Relaxed structures: amorphous Ti76Nb15Ta9 oxide

A learned potential made each cell by melting and quenching, and DFT then relaxed it at 0 K.

A cell of the glass, with its volume free (Nb5O68Ta3Ti24), relaxed in r2SCAN+rVV10:
100
Lattice="10.4213 0 0 0 10.4213 0 0 0 10.4213" pbc="T T T"
O 8.565 8.728 0.011
Ta 4.672 10.179 0.073
O 8.64 5.739 0.701
O 0.701 8.534 0.83
Ti 9.61 7.407 0.903
Nb 1.517 0.112 1
Ti 2.282 7.359 0.963
O 3.388 0.997 1.087
Ti 0.718 3.927 1.058
O 1.416 2.214 1.243
O 6.13 5.011 1.232
O 3.115 9.091 1.163
O 0.784 5.986 1.302
O 10.094 0.55 1.389
O 7.242 2.121 1.381
O 3.835 6.426 1.4
Ti 7.834 4.222 1.475
O 4.231 3.506 1.588
O 5.711 10.286 1.669
O 9.644 3.764 2.19
Ti 2.974 2.557 2.3
Ti 5.276 6.067 2.4
O 8.229 9.862 2.477
O 1.938 4.224 2.634
Ti 6.855 0.819 2.717
O 6.555 7.387 2.735
O 9.322 7.351 2.772
O 1.923 7.441 2.896
O 1.423 10.196 3.006
Ti 9.939 0.409 3.152
Ti 1.15 5.751 3.224
O 7.539 4.171 3.414
O 8.492 1.596 3.643
Ta 7.903 8.334 3.625
Ti 2.775 8.977 3.669
O 0.469 2.028 3.832
O 5.748 2.029 3.814
O 4.899 5.045 3.946
O 4.069 10.26 3.951
O 2.968 2.235 4.197
Ti 9.167 3.223 4.165
O 4.269 7.613 4.203
O 6.743 9.917 4.363
O 0.002 5.043 4.587
O 9.668 9.391 4.555
O 2.401 5.813 4.695
Ti 6.131 3.718 4.791
Ti 4.452 1.209 5.002
O 1.962 8.917 5.193
Nb 4.239 6.329 5.475
O 7.529 7.832 5.465
Nb 1.432 2.122 5.577
O 7.696 3.174 5.607
O 9.94 2.554 5.876
O 5.003 2.944 6.037
Ti 0.313 9.138 6.006
O 6.032 5.409 6.052
Ti 1.129 5.528 6.053
Ti 6.746 9.67 6.191
O 0.798 0.444 6.447
O 1.856 3.777 6.357
O 0.475 7.278 6.366
O 5.382 0.401 6.515
O 3.085 1.308 6.483
O 8.128 0.242 6.774
O 5.052 7.525 6.891
O 2.962 6.248 6.988
Ti 8.448 2.212 7.094
O 8.791 5.99 7.072
Nb 7.09 6.64 7.135
Ti 4.833 2.104 7.819
O 2.082 8.903 7.763
O 6.701 2.336 7.908
O 9.036 3.665 7.884
O 0.783 5.401 7.932
O 7.136 8.57 7.853
O 9.916 8.978 7.947
Ti 2.17 0.302 7.977
O 1.3 2.135 8.211
O 3.686 3.495 8.324
Ti 0.84 7.439 8.264
Ti 1.748 3.784 8.525
Ti 3.954 7.174 8.492
O 3.899 0.622 8.805
O 7.156 5.98 8.885
Ta 8.342 9.704 8.873
O 8.721 1.187 9.05
Nb 8.958 5.161 9.01
O 4.626 5.744 9.253
O 9.967 6.85 9.442
O 2.269 7.08 9.498
O 1.343 0.098 9.608
O 4.634 8.527 9.599
O 6.51 0.116 9.659
O 5.293 2.511 9.84
O 0.049 4.026 9.833
Ti 7.14 1.998 9.893
O 7.869 3.715 10.037
Ti 4.307 4.135 10.174
O 2.459 4.226 10.268

A cell of the glass, with its volume free (Nb5O70Ta3Ti25), relaxed in r2SCAN+rVV10:
103
Lattice="10.7499 0 0 0 10.7499 0 0 0 10.7499" pbc="T T T"
O 4.49 7.809 0.203
Ti 0.939 9.735 0.37
O 10.602 5.233 0.471
O 5.334 10.375 0.543
Ti 3.371 6.477 0.821
O 4.542 5.057 0.869
O 8.288 8.151 0.857
O 2.585 9.265 0.945
O 4.569 2.462 1.132
O 1.184 0.73 1.199
Ti 5.935 1.293 1.32
Ti 6.403 5.158 1.271
O 7.067 3.524 1.699
O 1.848 6.052 1.847
O 10.738 9.226 1.833
Nb 4.303 9.298 1.989
Ti 0.305 4.899 2.228
O 9.643 1.976 2.331
O 4.502 0.461 2.523
O 1.236 3.339 2.504
Ti 7.688 8.008 2.497
O 6.022 8.781 2.516
O 7.034 6.21 2.61
O 3.842 7.309 2.553
O 7.175 1.204 2.694
Nb 0.587 1.465 2.764
O 9.363 4.495 3.003
Ti 8.171 2.908 3.12
O 9.406 7.166 3.262
O 8.486 9.486 3.474
Nb 10.533 8.821 3.642
O 1.299 7.888 3.728
Nb 2.658 6.392 3.8
O 3.328 4.606 3.917
O 3.594 9.533 3.921
O 0.916 5.339 4.014
O 0.351 10.735 3.999
O 2.54 1.728 4.224
Ti 7.568 0.105 4.348
Ti 4.39 1.001 4.312
Ti 8.526 5.807 4.309
O 5.301 2.568 4.469
Ti 1.86 3.654 4.477
O 7.465 4.161 4.504
O 8.448 1.745 4.742
O 5.88 10.709 4.694
O 0.367 2.385 4.84
O 7.491 7.314 5.152
O 5.293 5.582 5.336
O 3.105 7.263 5.356
O 9.568 5.773 5.722
O 10.253 8.526 5.715
Ti 3.507 9.103 5.679
Ti 1.282 1.012 5.793
Ta 5.959 3.827 5.818
O 1.664 9.825 6.013
O 3.764 0.398 6.113
O 8.006 10.18 6.1
O 1.702 4.423 6.168
O 5.182 8.612 6.211
Ta 5.991 6.921 6.52
Ti 8.57 8.57 6.499
Ti 9.003 1.998 6.553
O 10.467 0.708 6.833
Ti 0.164 5.044 6.806
O 7.166 2.676 6.87
O 4.458 3.172 6.873
O 9.846 3.492 6.856
O 1.986 1.983 7.223
O 6.729 5.122 7.248
Nb 0.815 8.804 7.419
Ti 4.007 1.589 7.559
O 7.539 7.419 7.649
O 0.499 6.858 7.69
O 2.643 8.298 7.687
O 9.63 9.1 8.075
O 5.684 1.074 8.206
O 4.926 6.798 8.188
O 8.582 1.316 8.35
O 0.578 4.578 8.622
Ti 10.151 0.453 8.858
Ti 7.041 2.52 8.886
Ti 7.674 5.624 8.877
O 4.503 9.598 8.921
O 1.08 10.089 8.876
Ti 1.603 2.921 8.966
O 8.209 3.94 9.147
Ti 3.866 7.91 9.067
O 3.328 1.988 9.292
O 5.596 3.578 9.43
O 9.233 6.603 9.362
O 7.363 9.353 9.393
Ti 5.977 10.458 9.517
O 0.304 1.895 9.554
Ta 0.432 6.23 9.739
O 2.391 6.691 9.926
Ti 8.933 8.586 9.945
O 2.368 3.998 10.284
O 0.213 8.07 10.297
O 6.86 1.351 10.424
Ti 4.099 3.368 10.442
O 9.718 10.294 10.391
O 6.886 5.911 10.48

A cell of the glass, with its volume free (Nb5O70Ta3Ti25), relaxed in r2SCAN+rVV10:
103
Lattice="10.507 0 0 0 10.507 0 0 0 10.507" pbc="T T T"
O 2.309 5.354 0.315
O 8.095 1.204 0.433
O 7.851 3.673 0.431
Ti 0.765 1.441 0.483
Ti 3.401 3.766 0.573
O 6.888 9.185 0.565
O 1.551 3.08 0.697
O 10.024 5.302 0.722
O 5.635 1.675 0.783
Ti 8.522 10.031 0.84
O 1.241 7.884 0.866
O 1.952 0.108 1.03
O 7.138 5.895 1.085
O 9.3 8.205 1.085
Ti 2.936 6.982 1.24
O 4.916 7.278 1.346
O 5.304 4.222 1.444
O 10.174 0.499 1.871
Ta 8.681 4.793 1.942
O 3.456 2.769 2.239
Ti 1.185 9.508 2.183
O 3.568 5.6 2.506
Ti 5.67 5.944 2.514
O 2.897 8.443 2.503
Ta 5.223 1.921 2.566
O 9.44 3.228 2.7
O 8.116 9.988 2.692
Ti 8.774 7.962 2.921
O 4.697 0.213 2.982
O 9.333 6.226 3.075
O 6.957 7.365 3.141
O 7.085 1.955 3.325
O 1.253 4.489 3.29
Ti 8.856 1.055 3.406
O 7.155 4.859 3.491
O 10.319 8.89 3.634
O 1.916 10.409 3.646
Nb 3.05 4.177 3.847
Ti 3.622 9.485 3.913
O 4.982 3.23 4.118
O 0.074 1.608 4.293
O 5.249 6.29 4.334
Ti 0.106 3.482 4.354
O 2.144 2.792 4.845
Ti 7.151 6.519 4.907
O 8.304 8.042 4.915
Nb 6.923 3.242 4.984
O 4.871 8.77 5.011
O 8.627 0.308 5.08
O 8.76 3.378 5.067
O 2.598 7.988 5.086
Ti 1.7 1.024 5.17
O 3.234 5.346 5.243
O 3.481 0.342 5.423
Ti 9.634 9.131 5.469
O 0.351 4.615 5.886
Nb 4.146 6.974 5.86
O 0.835 9.998 6.143
O 6.737 1.907 6.227
O 6.292 4.615 6.163
O 0.015 7.602 6.293
O 6.231 7.184 6.368
O 8.499 6.043 6.517
Ti 4.594 10.023 6.69
Ti 1.706 8.28 6.755
O 6.38 9.841 6.756
Ti 7.727 0.472 7.036
O 1.367 1.637 6.984
O 4.011 3.264 7.23
Nb 10.309 5.744 7.193
O 2.058 6.515 7.202
O 9.086 9.653 7.24
O 3.674 8.554 7.277
O 4.355 5.96 7.574
Ti 5.353 4.306 7.75
O 4.119 0.841 7.945
Ti 7.393 6.957 7.927
Ti 0.188 0.284 7.991
O 9.204 1.494 8.033
Ti 2.68 2.349 8.145
O 9.72 4.504 8.483
O 1.017 8.935 8.476
O 1.965 4.05 8.671
O 6.899 0.801 8.786
O 6.798 5.531 8.775
O 6.148 8.075 8.768
Ti 2.879 5.906 8.894
O 8.969 7.354 8.86
O 6.319 3.123 9.022
O 0.796 6.337 9.139
O 1.345 1.107 9.24
Ti 5.201 1.203 9.519
Ti 8.179 2.281 9.538
O 4.451 4.784 9.661
O 3.652 2.369 9.863
O 3.445 7.394 9.916
Ta 10.45 8.025 9.88
O 9.891 9.958 9.903
Ti 0.439 4.33 9.978
O 4.489 10.09 10.149
O 9.978 2.672 10.16
Nb 5.35 8.498 10.347
Ti 6.348 4.612 10.43

A cell of the glass, with its volume free (Nb5O70Ta3Ti25), relaxed in r2SCAN+rVV10:
103
Lattice="10.6709 0 0 0 10.6709 0 0 0 10.6709" pbc="T T T"
O 4.821 2.177 0.034
O 6.104 9.962 0.282
O 6.075 6.48 0.456
O 2.387 2.68 0.871
O 0.32 1.44 1.042
O 10.416 6.957 0.967
Ti 4.071 3.631 1.283
Ti 1.778 6.137 1.33
Ti 0.304 8.814 1.407
O 3.505 0.252 1.475
O 8.395 2.448 1.672
O 9.336 9.678 1.668
Ti 9.38 0.87 1.842
O 3.178 5.112 1.821
Ti 6.404 6.175 2.11
Nb 2.031 1.203 2.223
O 5.664 4.354 2.168
O 8.053 5.006 2.219
O 6.019 1.759 2.423
Nb 9.456 6.281 2.488
O 7.861 7.477 2.482
O 1.75 7.616 2.463
O 1.252 10.014 2.466
O 0.454 5.159 2.576
Ti 7.075 3.231 2.749
O 3.692 2.613 2.873
O 5.084 6.984 3.125
O 7.761 0.063 3.324
O 10.141 8.091 3.37
O 10.119 0.971 3.483
O 5.207 9.979 3.479
O 1.258 2.847 3.567
Ti 8.446 9.086 3.609
Ti 6.117 0.867 3.964
O 2.343 0.9 4.09
Ta 5.023 8.366 4.35
Nb 1.351 8.544 4.254
Ti 0.579 4.511 4.394
O 9.582 5.733 4.375
O 7.052 2.759 4.488
O 7.023 8.334 4.645
O 3.162 8.631 4.629
Nb 3.174 2.904 4.684
Ti 0.528 1.404 4.848
O 2.285 4.657 4.89
O 10.195 3.114 5.143
O 4.668 1.498 5.18
O 6.959 5.51 5.193
O 4.65 3.975 5.336
O 0.689 10.037 5.281
O 1.024 7.211 5.466
O 8.939 9.419 5.457
Ti 8.561 5.735 5.928
O 6.459 10.575 5.892
O 1.955 2.195 6.129
Ti 6.272 3.969 6.098
O 5.227 8.099 6.281
O 10.107 1.275 6.525
Ti 7.275 8.964 6.5
O 0.043 5.026 6.56
O 8.344 4.138 6.763
Ti 5.238 0.855 6.861
Ti 10.128 10.006 6.862
O 8.283 7.283 6.971
O 3.626 0.025 7.228
O 6.301 2.378 7.18
Nb 10.04 3.128 7.169
Ti 1.013 6.575 7.321
O 10.538 8.364 7.644
Ti 2.403 1.392 7.817
O 2.394 5.533 7.82
O 8.44 10.108 7.781
O 5.801 4.594 7.863
O 2.535 8.114 7.861
O 1.042 10.625 7.915
O 3.829 2.545 8.044
Ti 4.45 8.273 8.014
O 6.3 9.02 8.255
O 8.9 2.515 8.516
O 0.895 2.753 8.537
Ti 9.195 7.353 8.732
O 10.595 6.256 8.819
O 4.756 6.713 8.82
O 5.765 0.832 8.905
Ti 5.4 2.889 8.895
Ti 2.008 9.518 9.051
O 7.881 6.1 9.162
Ti 6.257 5.547 9.476
Ti 3.106 5.691 9.472
O 3.932 9.306 9.549
O 2.691 0.68 9.603
Ta 7.458 10.05 9.584
O 8.559 8.609 9.984
O 6.896 3.721 10.055
O 4.412 4.473 10.081
Ti 8.438 2.764 10.276
O 8.407 0.832 10.43
Ti 0.911 3.11 10.393
O 1.631 4.775 10.4
O 0.881 9.221 10.423
Ta 4.498 0.272 10.54
O 2.595 7.021 10.588
O 9.905 3.735 10.661
